Relaxed surfaces of Ba4Mn3O10 (Cmce)

Miller indices refer to the conventional cell with roughly a = 5.7 Å, b = 13.1 Å, c = 12.7 Å. A slab's termination, or an adsorbate's site, needn't be the most stable one. Unless it was free, the lattice is the bulk crystal's, which may come from another functional.

A (010) slab (16 Ba, 12 Mn and 40 O atoms), relaxed in r2SCAN:
68
Lattice="5.6849 0 0 0 12.7336 0 0 0 29.2069" pbc="T T F"
O 2.842 8.369 7.926
O 0 10.732 7.926
Ba 0 8.075 8.075
Ba 2.842 11.026 8.075
Mn 2.842 8.266 9.724
Mn 0 10.834 9.724
O 1.421 9.55 9.847
O 4.264 9.55 9.847
O 1.568 6.849 9.962
O 4.117 6.849 9.962
O 1.275 12.251 9.962
O 4.41 12.251 9.962
Ba 2.842 1.8 10.827
Ba 0 4.567 10.827
O 0 1.884 10.904
O 2.842 4.483 10.904
Mn 0 0.039 11.273
Mn 2.842 6.328 11.273
O 2.842 8.172 11.758
O 0 10.929 11.758
Ba 0 8.163 11.858
Ba 2.842 10.938 11.858
O 1.256 0.5 12.634
O 4.429 0.5 12.634
O 1.586 5.867 12.634
O 4.098 5.867 12.634
Mn 0 1.945 12.931
O 1.421 3.183 12.866
O 4.264 3.183 12.866
Mn 2.842 4.422 12.931
Ba 2.842 7.751 14.521
O 0 8.19 14.467
O 2.842 10.911 14.467
Ba 0 11.349 14.521
Ba 2.842 1.384 14.686
O 0 1.823 14.74
O 2.842 4.543 14.74
Ba 0 4.982 14.686
Mn 0 8.312 16.275
O 1.421 9.55 16.341
O 4.264 9.55 16.341
Mn 2.842 10.789 16.275
O 1.256 6.867 16.573
O 4.429 6.867 16.573
O 1.586 12.234 16.573
O 4.098 12.234 16.573
Ba 0 1.796 17.349
Ba 2.842 4.571 17.349
O 2.842 1.805 17.449
O 0 4.562 17.449
Mn 0 6.406 17.934
Mn 2.842 12.695 17.934
O 0 8.25 18.303
O 2.842 10.85 18.303
Ba 2.842 8.167 18.379
Ba 0 10.934 18.379
O 1.568 0.483 19.245
O 4.117 0.483 19.245
O 1.275 5.884 19.245
O 4.41 5.884 19.245
O 1.421 3.184 19.36
O 4.264 3.184 19.36
Mn 2.842 1.9 19.483
Mn 0 4.467 19.483
Ba 0 1.708 21.132
Ba 2.842 4.659 21.131
O 2.842 2.002 21.28
O 0 4.365 21.281

A (001) slab (8 Ba, 6 Mn and 20 O atoms), relaxed in r2SCAN:
34
Lattice="5.6849 0 0 2.8424 6.5636 0 0 0 28.5336" pbc="T T F"
O 4.021 4.941 8.174
Ba 5.682 0.541 9.143
O 2.772 0.373 9.23
Mn 5.383 4.932 9.229
O 5.722 3.187 9.281
Ba 2.783 3.161 9.81
O 7.012 5.287 10.529
O 4.444 5.209 10.751
Mn 5.767 6.562 11.072
O 4.136 1.362 11.517
O 1.638 1.337 11.59
Ba 5.732 3.36 12.522
O 2.887 3.424 12.908
Ba 2.893 6.075 12.869
O 5.784 6.144 12.937
Mn 2.893 1.619 13.021
O 4.353 1.564 14.242
O 1.51 1.565 14.293
Mn 5.736 1.619 15.512
O 5.729 3.424 15.627
O 2.942 6.144 15.596
Ba 5.735 6.075 15.664
Ba 2.891 3.36 16.01
O 4.481 1.336 16.943
O 1.294 1.362 17.016
Mn 2.925 6.561 17.462
O 7.287 5.209 17.782
O 4.17 5.286 18.004
Ba 5.627 3.161 18.722
O 5.615 0.373 19.304
O 2.879 3.186 19.253
Mn 2.541 4.932 19.304
Ba 2.84 0.541 19.389
O 6.864 4.941 20.36
